Relaxed structures from a DFT study of Zn at the Σ5 (210)[001] symmetric tilt grain boundary in fcc Cu

They can include metastable forms and reference structures, such as a clean host or a free molecule. Learned potentials proposed many of the starting structures, and made any amorphous part.

A periodic cell (Cu180Zn), relaxed in r2SCAN with the first 30 atoms held:
181
Lattice="10.727 0 0 3.5757 7.9954 0 0 0 24.6857" pbc="T T T"
Cu 2.682 3.903 0
Cu 6.257 3.903 0
Cu 9.833 3.903 0
Cu 4.47 7.901 0
Cu 8.045 7.901 0
Cu 11.621 7.901 0
Cu 4.47 2.358 1.133
Cu 8.045 2.358 1.133
Cu 11.621 2.358 1.133
Cu 6.257 6.355 1.133
Cu 9.833 6.355 1.133
Cu 13.409 6.355 1.133
Cu 2.682 0.771 1.672
Cu 6.257 0.771 1.672
Cu 9.833 0.771 1.672
Cu 4.47 4.769 1.672
Cu 8.045 4.769 1.672
Cu 11.621 4.769 1.672
Cu 2.682 0.771 23.013
Cu 6.257 0.771 23.013
Cu 9.833 0.771 23.013
Cu 4.47 4.769 23.013
Cu 8.045 4.769 23.013
Cu 11.621 4.769 23.013
Cu 4.47 2.358 23.553
Cu 8.045 2.358 23.553
Cu 11.621 2.358 23.553
Cu 6.257 6.355 23.553
Cu 9.833 6.355 23.553
Cu 13.409 6.355 23.553
Cu 2.681 3.205 2.551
Cu 6.257 3.203 2.552
Cu 9.834 3.204 2.551
Cu 4.469 7.199 2.55
Cu 8.046 7.199 2.551
Cu 11.621 7.199 2.555
Cu 0.894 1.561 3.388
Cu 4.466 1.562 3.39
Cu 8.047 1.564 3.384
Cu 2.679 5.558 3.396
Cu 6.258 5.555 3.39
Cu 9.835 5.557 3.397
Cu 4.465 3.974 4.141
Cu 8.048 3.972 4.144
Cu 11.621 3.976 4.145
Cu 6.256 7.971 4.135
Cu 9.831 7.972 4.136
Cu 13.411 7.973 4.136
Cu 2.676 2.377 4.944
Cu 6.254 2.375 4.943
Cu 9.84 2.377 4.944
Cu 4.471 6.37 4.942
Cu 8.042 6.368 4.942
Cu 11.621 6.37 4.959
Cu 4.46 0.766 5.749
Cu 8.048 0.774 5.729
Cu 0.898 0.77 5.753
Cu 2.679 4.765 5.77
Cu 6.256 4.757 5.752
Cu 9.836 4.76 5.771
Cu 4.458 3.163 6.531
Cu 8.052 3.155 6.535
Cu 11.624 3.171 6.544
Cu 6.255 7.161 6.523
Cu 9.821 7.158 6.518
Cu 13.422 7.163 6.522
Cu 2.678 1.566 7.341
Cu 6.245 1.555 7.321
Cu 9.848 1.567 7.334
Cu 8.032 5.546 7.33
Cu 4.482 5.552 7.334
Cu 11.62 5.555 7.373
Cu 6.256 3.929 8.128
Cu 4.487 7.961 8.143
Cu 8.028 7.951 8.131
Cu 11.62 7.971 8.056
Cu 2.683 3.963 8.173
Cu 9.831 3.952 8.173
Cu 8.037 2.34 8.91
Cu 4.467 2.362 8.907
Cu 11.628 2.388 8.926
Cu 6.26 6.361 8.904
Cu 9.788 6.359 8.887
Cu 13.449 6.364 8.889
Cu 2.688 0.747 9.739
Cu 6.224 0.745 9.714
Cu 9.857 0.743 9.718
Cu 4.521 4.71 9.725
Cu 7.996 4.7 9.714
Cu 11.615 4.747 9.812
Cu 11.615 7.228 10.333
Cu 2.712 3.15 10.618
Cu 6.261 3.136 10.632
Cu 9.794 3.129 10.615
Cu 4.518 7.17 10.607
Cu 8.006 7.18 10.604
Cu 0.896 1.54 11.197
Cu 8.033 1.528 11.199
Cu 4.474 1.565 11.206
Cu 9.681 5.536 11.169
Cu 2.82 5.551 11.169
Cu 6.269 5.557 11.204
Cu 2.691 0.01 12.342
Zn 11.611 3.798 12.342
Cu 8 3.943 12.341
Cu 4.519 3.976 12.342
Cu 11.612 6.202 12.342
Cu 9.805 7.99 12.34
Cu 13.426 7.99 12.342
Cu 0.896 1.543 13.489
Cu 8.034 1.531 13.484
Cu 4.475 1.568 13.479
Cu 9.681 5.541 13.516
Cu 2.82 5.554 13.516
Cu 6.27 5.56 13.481
Cu 6.262 3.139 14.052
Cu 9.794 3.132 14.069
Cu 2.712 3.152 14.067
Cu 4.518 7.172 14.077
Cu 8.005 7.183 14.079
Cu 11.614 7.23 14.351
Cu 2.688 0.75 14.945
Cu 11.615 4.75 14.874
Cu 6.225 0.747 14.97
Cu 9.857 0.745 14.965
Cu 4.521 4.713 14.96
Cu 7.996 4.703 14.97
Cu 8.037 2.342 15.775
Cu 4.468 2.365 15.777
Cu 11.626 2.392 15.758
Cu 6.26 6.365 15.78
Cu 9.787 6.363 15.799
Cu 13.449 6.367 15.796
Cu 2.682 3.965 16.511
Cu 9.83 3.953 16.512
Cu 4.487 7.963 16.54
Cu 6.256 3.931 16.556
Cu 8.028 7.953 16.553
Cu 11.619 7.972 16.628
Cu 2.678 1.569 17.343
Cu 11.619 5.558 17.313
Cu 6.245 1.556 17.363
Cu 9.847 1.568 17.35
Cu 8.032 5.548 17.356
Cu 4.482 5.554 17.351
Cu 11.624 3.173 18.141
Cu 4.459 3.165 18.154
Cu 8.051 3.156 18.151
Cu 6.255 7.163 18.162
Cu 9.82 7.16 18.169
Cu 13.422 7.165 18.163
Cu 0.899 0.77 18.931
Cu 4.46 0.767 18.936
Cu 2.678 4.766 18.915
Cu 6.256 4.757 18.933
Cu 9.836 4.761 18.914
Cu 8.048 0.774 18.956
Cu 2.676 2.378 19.74
Cu 6.254 2.375 19.742
Cu 9.841 2.376 19.74
Cu 4.471 6.37 19.742
Cu 8.042 6.368 19.743
Cu 11.621 6.371 19.727
Cu 4.465 3.976 20.545
Cu 8.049 3.972 20.542
Cu 11.621 3.977 20.54
Cu 13.412 7.973 20.55
Cu 6.256 7.972 20.551
Cu 9.831 7.973 20.551
Cu 0.896 1.56 21.297
Cu 4.466 1.562 21.295
Cu 8.047 1.562 21.301
Cu 2.68 5.557 21.29
Cu 6.257 5.554 21.296
Cu 9.836 5.557 21.289
Cu 2.68 3.205 22.134
Cu 6.257 3.202 22.133
Cu 9.835 3.204 22.134
Cu 4.469 7.199 22.135
Cu 8.045 7.199 22.135
Cu 11.621 7.199 22.13

A slab (Cu180Zn), relaxed in r2SCAN with the first 30 atoms held:
181
Lattice="10.727 0 0 3.5757 7.9954 0 0 0 36.25" pbc="T T F"
Cu 2.678 0.809 16.051
Cu 6.254 0.809 16.051
Cu 9.829 0.809 16.051
Cu 4.466 4.806 16.051
Cu 8.042 4.806 16.051
Cu 11.617 4.806 16.051
Cu 4.466 2.399 16.594
Cu 8.042 2.399 16.594
Cu 11.617 2.399 16.594
Cu 6.254 6.396 16.594
Cu 9.829 6.396 16.594
Cu 13.405 6.396 16.594
Cu 2.678 3.949 17.728
Cu 6.254 3.949 17.728
Cu 9.829 3.949 17.728
Cu 4.466 7.947 17.728
Cu 8.042 7.947 17.728
Cu 11.617 7.947 17.728
Cu 4.466 2.401 18.861
Cu 8.042 2.401 18.861
Cu 11.617 2.401 18.861
Cu 6.254 6.399 18.861
Cu 9.829 6.399 18.861
Cu 13.405 6.399 18.861
Cu 2.678 0.811 19.405
Cu 6.254 0.811 19.405
Cu 9.829 0.811 19.405
Cu 4.466 4.809 19.405
Cu 8.042 4.809 19.405
Cu 11.617 4.809 19.405
Cu 0.888 1.623 6.49
Cu 4.463 1.623 6.493
Cu 8.039 1.624 6.491
Cu 2.676 5.621 6.492
Cu 6.251 5.62 6.492
Cu 9.827 5.62 6.489
Cu 2.676 3.204 7.165
Cu 6.252 3.205 7.165
Cu 9.827 3.205 7.164
Cu 4.464 7.203 7.165
Cu 8.04 7.202 7.163
Cu 11.615 7.202 7.164
Cu 2.675 0.789 7.913
Cu 6.252 0.789 7.913
Cu 9.827 0.789 7.912
Cu 4.464 4.787 7.915
Cu 8.04 4.787 7.912
Cu 11.614 4.787 7.912
Cu 4.464 2.423 8.769
Cu 8.04 2.423 8.768
Cu 11.615 2.423 8.767
Cu 6.252 6.421 8.768
Cu 9.828 6.42 8.766
Cu 13.403 6.421 8.768
Cu 0.888 0.019 9.561
Cu 4.465 0.018 9.56
Cu 8.04 0.019 9.56
Cu 2.676 4.016 9.561
Cu 6.253 4.017 9.561
Cu 9.828 4.016 9.561
Cu 9.829 1.607 10.35
Cu 2.677 1.607 10.351
Cu 6.253 1.608 10.351
Cu 4.465 5.606 10.352
Cu 8.041 5.605 10.35
Cu 11.616 5.605 10.35
Cu 4.465 3.207 11.158
Cu 8.041 3.207 11.158
Cu 11.616 3.207 11.158
Cu 6.254 7.205 11.158
Cu 9.829 7.205 11.157
Cu 13.405 7.205 11.159
Cu 0.889 0.812 11.953
Cu 4.465 0.813 11.951
Cu 8.041 0.812 11.953
Cu 2.677 4.81 11.953
Cu 6.254 4.81 11.953
Cu 9.829 4.81 11.953
Cu 2.677 2.418 12.757
Cu 6.253 2.418 12.757
Cu 9.828 2.417 12.755
Cu 4.465 6.416 12.758
Cu 8.041 6.416 12.756
Cu 11.616 6.415 12.757
Cu 2.677 0.019 13.564
Cu 6.253 0.018 13.563
Cu 9.828 0.018 13.565
Cu 4.465 4.016 13.564
Cu 8.041 4.016 13.564
Cu 11.616 4.016 13.564
Cu 0.889 1.602 14.327
Cu 4.465 1.603 14.326
Cu 8.041 1.602 14.327
Cu 2.677 5.6 14.327
Cu 6.254 5.6 14.327
Cu 9.829 5.6 14.328
Cu 2.678 3.241 15.162
Cu 6.254 3.241 15.162
Cu 9.83 3.241 15.161
Cu 4.466 7.239 15.163
Cu 8.042 7.24 15.162
Cu 11.617 7.239 15.163
Cu 2.677 3.241 20.292
Cu 6.254 3.241 20.293
Cu 9.829 3.242 20.289
Cu 4.466 7.239 20.294
Cu 8.041 7.238 20.294
Cu 11.617 7.238 20.294
Cu 0.889 1.601 21.133
Cu 4.465 1.601 21.133
Cu 8.041 1.601 21.133
Cu 2.678 5.599 21.131
Cu 6.252 5.599 21.132
Cu 9.83 5.599 21.131
Cu 2.677 0.018 21.886
Cu 6.252 0.017 21.887
Cu 9.828 0.018 21.889
Cu 4.464 4.014 21.884
Cu 8.04 4.015 21.888
Cu 11.617 4.015 21.887
Cu 2.676 2.416 22.702
Cu 6.252 2.416 22.702
Cu 9.827 2.417 22.695
Cu 4.461 6.415 22.701
Cu 8.039 6.414 22.699
Cu 11.617 6.415 22.7
Cu 0.889 0.809 23.509
Cu 4.463 0.808 23.511
Cu 8.037 0.808 23.51
Cu 2.677 4.808 23.505
Cu 6.248 4.807 23.506
Cu 9.828 4.808 23.502
Cu 4.463 3.208 24.289
Cu 8.037 3.207 24.295
Cu 11.617 3.209 24.294
Cu 6.25 7.206 24.288
Cu 9.827 7.205 24.291
Cu 13.402 7.209 24.298
Cu 2.675 1.606 25.106
Cu 6.25 1.605 25.106
Cu 9.826 1.608 25.095
Cu 4.461 5.606 25.102
Cu 8.036 5.605 25.095
Cu 11.618 5.606 25.099
Cu 0.889 0.004 25.907
Cu 8.034 0 25.91
Cu 2.678 4.004 25.9
Cu 6.245 4.001 25.899
Cu 9.827 4.009 25.886
Cu 8.038 7.993 25.903
Cu 4.461 2.413 26.691
Cu 8.031 2.41 26.704
Cu 11.618 2.412 26.703
Cu 6.246 6.413 26.691
Cu 9.825 6.407 26.698
Cu 13.403 6.419 26.702
Cu 2.676 0.816 27.493
Cu 6.245 0.813 27.493
Cu 9.824 0.815 27.481
Cu 4.46 4.821 27.489
Cu 8.024 4.822 27.483
Cu 11.625 4.827 27.486
Cu 2.677 3.194 28.334
Cu 6.24 3.189 28.338
Cu 9.826 3.234 28.255
Cu 8.035 7.177 28.34
Cu 4.46 7.186 28.352
Cu 11.612 7.183 28.357
Cu 0.93 1.59 29.125
Cu 4.456 1.606 29.086
Cu 7.994 1.59 29.123
Cu 2.67 5.61 29.093
Cu 6.251 5.597 29.089
Cu 9.822 5.607 29.103
Cu 2.695 0.001 29.78
Cu 6.224 0.012 29.782
Cu 9.825 0.033 29.806
Cu 4.456 4.027 29.767
Cu 8.033 4.005 29.788
Cu 11.616 4.01 29.789
Zn 9.826 2.423 30.568

A slab (Cu179Zn), relaxed in r2SCAN with the first 30 atoms held:
180
Lattice="10.727 0 0 3.5757 7.9954 0 0 0 36.25" pbc="T T F"
Cu 2.678 0.809 16.051
Cu 6.254 0.809 16.051
Cu 9.829 0.809 16.051
Cu 4.466 4.806 16.051
Cu 8.042 4.806 16.051
Cu 11.617 4.806 16.051
Cu 4.466 2.399 16.594
Cu 8.042 2.399 16.594
Cu 11.617 2.399 16.594
Cu 6.254 6.396 16.594
Cu 9.829 6.396 16.594
Cu 13.405 6.396 16.594
Cu 2.678 3.949 17.728
Cu 6.254 3.949 17.728
Cu 9.829 3.949 17.728
Cu 4.466 7.947 17.728
Cu 8.042 7.947 17.728
Cu 11.617 7.947 17.728
Cu 4.466 2.401 18.861
Cu 8.042 2.401 18.861
Cu 11.617 2.401 18.861
Cu 6.254 6.399 18.861
Cu 9.829 6.399 18.861
Cu 13.405 6.399 18.861
Cu 2.678 0.811 19.405
Cu 6.254 0.811 19.405
Cu 9.829 0.811 19.405
Cu 4.466 4.809 19.405
Cu 8.042 4.809 19.405
Cu 11.617 4.809 19.405
Cu 0.888 1.623 6.49
Cu 4.463 1.623 6.49
Cu 8.039 1.623 6.491
Cu 2.676 5.621 6.49
Cu 6.252 5.621 6.49
Cu 9.827 5.621 6.491
Cu 2.676 3.205 7.164
Cu 6.251 3.205 7.164
Cu 9.827 3.205 7.164
Cu 4.464 7.203 7.164
Cu 8.039 7.203 7.164
Cu 11.615 7.203 7.164
Cu 2.676 0.789 7.912
Cu 6.251 0.789 7.913
Cu 9.827 0.789 7.912
Cu 4.464 4.787 7.912
Cu 8.039 4.787 7.912
Cu 11.615 4.787 7.913
Cu 4.464 2.423 8.767
Cu 8.039 2.423 8.767
Cu 11.615 2.423 8.767
Cu 6.252 6.421 8.767
Cu 9.827 6.421 8.767
Cu 13.403 6.421 8.767
Cu 0.889 0.019 9.56
Cu 4.464 0.019 9.56
Cu 8.04 0.019 9.56
Cu 2.677 4.017 9.56
Cu 6.252 4.017 9.56
Cu 9.828 4.017 9.56
Cu 2.677 1.608 10.35
Cu 9.829 1.608 10.35
Cu 6.253 1.608 10.35
Cu 4.465 5.606 10.35
Cu 8.04 5.606 10.35
Cu 11.617 5.606 10.351
Cu 4.465 3.208 11.158
Cu 8.041 3.207 11.157
Cu 11.617 3.208 11.158
Cu 6.253 7.206 11.158
Cu 9.829 7.205 11.158
Cu 13.405 7.205 11.158
Cu 0.89 0.813 11.952
Cu 4.465 0.813 11.952
Cu 8.041 0.813 11.952
Cu 2.678 4.81 11.952
Cu 6.253 4.811 11.952
Cu 9.829 4.811 11.952
Cu 2.677 2.418 12.756
Cu 6.253 2.418 12.756
Cu 9.829 2.418 12.756
Cu 4.465 6.416 12.756
Cu 8.041 6.416 12.756
Cu 11.617 6.416 12.757
Cu 2.677 0.019 13.565
Cu 6.253 0.019 13.564
Cu 9.829 0.019 13.564
Cu 4.465 4.016 13.564
Cu 8.041 4.016 13.564
Cu 11.616 4.016 13.564
Cu 0.89 1.603 14.327
Cu 4.465 1.603 14.327
Cu 8.041 1.603 14.326
Cu 2.678 5.6 14.327
Cu 6.253 5.6 14.327
Cu 9.829 5.6 14.326
Cu 2.678 3.241 15.161
Cu 6.254 3.241 15.162
Cu 9.83 3.241 15.162
Cu 4.466 7.239 15.162
Cu 8.042 7.239 15.162
Cu 11.617 7.239 15.162
Cu 2.678 3.242 20.291
Cu 6.254 3.241 20.293
Cu 9.829 3.241 20.294
Cu 4.465 7.239 20.293
Cu 8.042 7.239 20.293
Cu 11.617 7.238 20.295
Cu 0.89 1.601 21.134
Cu 4.466 1.602 21.134
Cu 8.041 1.602 21.133
Cu 2.677 5.6 21.132
Cu 6.253 5.6 21.134
Cu 9.83 5.6 21.133
Cu 2.677 0.018 21.884
Cu 6.252 0.018 21.887
Cu 9.828 0.018 21.887
Cu 4.465 4.016 21.887
Cu 8.04 4.016 21.885
Cu 11.616 4.016 21.886
Cu 2.676 2.419 22.696
Cu 6.252 2.418 22.703
Cu 9.827 2.417 22.702
Cu 4.464 6.415 22.701
Cu 8.04 6.415 22.702
Cu 11.615 6.416 22.705
Cu 0.888 0.809 23.51
Cu 4.464 0.81 23.511
Cu 8.039 0.81 23.507
Cu 2.676 4.808 23.506
Cu 6.251 4.808 23.509
Cu 9.827 4.808 23.507
Cu 4.464 3.21 24.293
Cu 8.04 3.212 24.291
Cu 11.615 3.21 24.292
Cu 6.252 7.208 24.291
Cu 9.826 7.209 24.294
Cu 13.404 7.208 24.294
Cu 2.675 1.611 25.09
Cu 6.252 1.608 25.101
Cu 9.826 1.608 25.101
Cu 4.464 5.605 25.102
Cu 8.039 5.605 25.102
Cu 11.615 5.605 25.103
Cu 0.888 0.004 25.912
Cu 4.461 0.005 25.911
Cu 8.039 0.005 25.904
Cu 2.675 4.003 25.903
Cu 6.251 4.003 25.905
Cu 9.826 4.002 25.903
Cu 4.463 2.418 26.695
Cu 8.038 2.417 26.692
Cu 11.613 2.417 26.694
Cu 6.25 6.416 26.696
Cu 9.827 6.414 26.694
Cu 13.4 6.413 26.694
Cu 2.673 0.83 27.475
Cu 6.249 0.822 27.487
Cu 9.826 0.822 27.488
Cu 4.461 4.82 27.488
Cu 8.039 4.821 27.488
Cu 11.612 4.82 27.49
Cu 2.672 3.191 28.343
Cu 6.252 3.186 28.342
Cu 9.824 3.189 28.34
Cu 11.612 7.186 28.342
Cu 4.458 7.181 28.354
Cu 8.041 7.184 28.353
Cu 0.879 1.611 29.093
Cu 4.467 1.612 29.093
Cu 8.038 1.609 29.087
Cu 2.669 5.603 29.09
Cu 6.251 5.592 29.092
Cu 9.827 5.604 29.091
Zn 2.673 0.026 29.836
Cu 6.256 0.03 29.77
Cu 9.818 0.028 29.77
Cu 4.461 4.025 29.768
Cu 8.041 4.021 29.768
Cu 11.609 4.024 29.769

A slab (Cu180Zn), relaxed in r2SCAN with the first 30 atoms held:
181
Lattice="10.727 0 0 3.5757 7.9954 0 0 0 36.25" pbc="T T F"
Cu 2.678 0.809 16.051
Cu 6.254 0.809 16.051
Cu 9.829 0.809 16.051
Cu 4.466 4.806 16.051
Cu 8.042 4.806 16.051
Cu 11.617 4.806 16.051
Cu 4.466 2.399 16.594
Cu 8.042 2.399 16.594
Cu 11.617 2.399 16.594
Cu 6.254 6.396 16.594
Cu 9.829 6.396 16.594
Cu 13.405 6.396 16.594
Cu 2.678 3.949 17.728
Cu 6.254 3.949 17.728
Cu 9.829 3.949 17.728
Cu 4.466 7.947 17.728
Cu 8.042 7.947 17.728
Cu 11.617 7.947 17.728
Cu 4.466 2.401 18.861
Cu 8.042 2.401 18.861
Cu 11.617 2.401 18.861
Cu 6.254 6.399 18.861
Cu 9.829 6.399 18.861
Cu 13.405 6.399 18.861
Cu 2.678 0.811 19.405
Cu 6.254 0.811 19.405
Cu 9.829 0.811 19.405
Cu 4.466 4.809 19.405
Cu 8.042 4.809 19.405
Cu 11.617 4.809 19.405
Cu 0.887 1.624 6.491
Cu 4.464 1.624 6.489
Cu 8.038 1.623 6.489
Cu 2.675 5.621 6.49
Cu 6.251 5.621 6.489
Cu 9.826 5.621 6.49
Cu 2.676 3.205 7.164
Cu 6.251 3.205 7.163
Cu 9.826 3.205 7.164
Cu 4.463 7.203 7.163
Cu 8.039 7.203 7.163
Cu 11.614 7.203 7.164
Cu 2.676 0.789 7.912
Cu 6.251 0.789 7.912
Cu 9.826 0.789 7.912
Cu 4.464 4.787 7.912
Cu 8.039 4.787 7.912
Cu 11.614 4.787 7.913
Cu 4.464 2.423 8.767
Cu 8.039 2.423 8.767
Cu 11.615 2.423 8.767
Cu 6.251 6.421 8.766
Cu 9.827 6.421 8.767
Cu 13.402 6.421 8.767
Cu 0.888 0.019 9.559
Cu 4.464 0.019 9.56
Cu 8.039 0.019 9.561
Cu 2.676 4.017 9.56
Cu 6.252 4.016 9.56
Cu 9.827 4.016 9.56
Cu 2.677 1.608 10.35
Cu 6.252 1.608 10.349
Cu 4.465 5.606 10.35
Cu 8.04 5.606 10.35
Cu 9.828 1.608 10.35
Cu 11.616 5.605 10.351
Cu 4.465 3.207 11.158
Cu 8.04 3.207 11.158
Cu 11.617 3.207 11.157
Cu 6.253 7.205 11.157
Cu 9.828 7.205 11.158
Cu 13.404 7.205 11.157
Cu 0.889 0.813 11.951
Cu 4.465 0.813 11.952
Cu 8.04 0.813 11.953
Cu 2.678 4.81 11.952
Cu 6.253 4.81 11.952
Cu 9.828 4.81 11.952
Cu 2.677 2.418 12.757
Cu 6.252 2.418 12.755
Cu 9.828 2.418 12.756
Cu 4.465 6.416 12.757
Cu 8.04 6.415 12.756
Cu 11.616 6.416 12.756
Cu 2.677 0.018 13.564
Cu 6.253 0.018 13.565
Cu 9.829 0.018 13.564
Cu 4.465 4.016 13.564
Cu 8.041 4.016 13.564
Cu 11.616 4.016 13.563
Cu 0.889 1.602 14.326
Cu 4.466 1.603 14.327
Cu 8.04 1.602 14.327
Cu 2.677 5.6 14.327
Cu 6.253 5.6 14.327
Cu 9.828 5.6 14.327
Cu 2.678 3.241 15.162
Cu 6.254 3.241 15.161
Cu 9.83 3.241 15.161
Cu 4.466 7.239 15.163
Cu 8.041 7.239 15.162
Cu 11.617 7.239 15.162
Cu 2.678 3.242 20.292
Cu 6.254 3.244 20.288
Cu 9.829 3.242 20.293
Cu 4.466 7.24 20.293
Cu 8.041 7.24 20.292
Cu 11.617 7.24 20.293
Cu 0.89 1.602 21.133
Cu 4.465 1.602 21.135
Cu 8.041 1.602 21.135
Cu 2.677 5.6 21.132
Cu 6.254 5.601 21.133
Cu 9.829 5.601 21.133
Cu 2.677 0.019 21.889
Cu 6.252 0.02 21.888
Cu 9.828 0.019 21.887
Cu 4.464 4.017 21.887
Cu 8.041 4.017 21.887
Cu 11.615 4.017 21.885
Cu 2.675 2.419 22.702
Cu 6.252 2.421 22.693
Cu 9.828 2.418 22.702
Cu 4.464 6.418 22.7
Cu 8.041 6.418 22.699
Cu 11.614 6.417 22.701
Cu 0.888 0.81 23.51
Cu 4.462 0.81 23.513
Cu 8.04 0.812 23.512
Cu 2.673 4.811 23.507
Cu 6.252 4.81 23.505
Cu 9.827 4.811 23.507
Cu 4.461 3.211 24.292
Cu 8.041 3.212 24.293
Cu 11.614 3.212 24.29
Cu 6.251 7.207 24.295
Cu 9.827 7.212 24.296
Cu 13.401 7.21 24.291
Cu 2.674 1.609 25.103
Cu 6.25 1.614 25.089
Cu 9.828 1.609 25.104
Cu 4.461 5.609 25.097
Cu 8.041 5.61 25.098
Cu 11.613 5.609 25.103
Cu 0.888 0.004 25.907
Cu 4.459 0.003 25.915
Cu 8.04 0.008 25.911
Cu 2.671 4.005 25.9
Cu 6.251 4.009 25.893
Cu 9.829 4.007 25.902
Cu 4.456 2.413 26.699
Cu 8.043 2.414 26.7
Cu 11.613 2.417 26.691
Cu 6.25 6.409 26.703
Cu 9.827 6.422 26.701
Cu 13.398 6.419 26.694
Cu 2.675 0.821 27.495
Cu 6.248 0.821 27.47
Cu 9.823 0.824 27.496
Cu 4.449 4.827 27.483
Cu 8.049 4.83 27.486
Cu 11.612 4.826 27.49
Cu 2.665 3.196 28.337
Cu 6.25 3.231 28.262
Cu 9.83 3.202 28.337
Cu 4.461 7.182 28.339
Cu 8.036 7.186 28.364
Cu 11.611 7.19 28.361
Cu 0.883 1.614 29.086
Cu 4.422 1.605 29.125
Cu 8.078 1.607 29.128
Cu 2.68 5.601 29.091
Cu 6.245 5.605 29.108
Cu 9.821 5.61 29.102
Cu 2.647 0.019 29.781
Cu 9.849 0.012 29.78
Cu 4.46 4.011 29.79
Cu 8.035 4.018 29.792
Cu 11.612 4.032 29.769
Zn 6.248 0.026 29.894
Cu 6.249 2.453 30.51
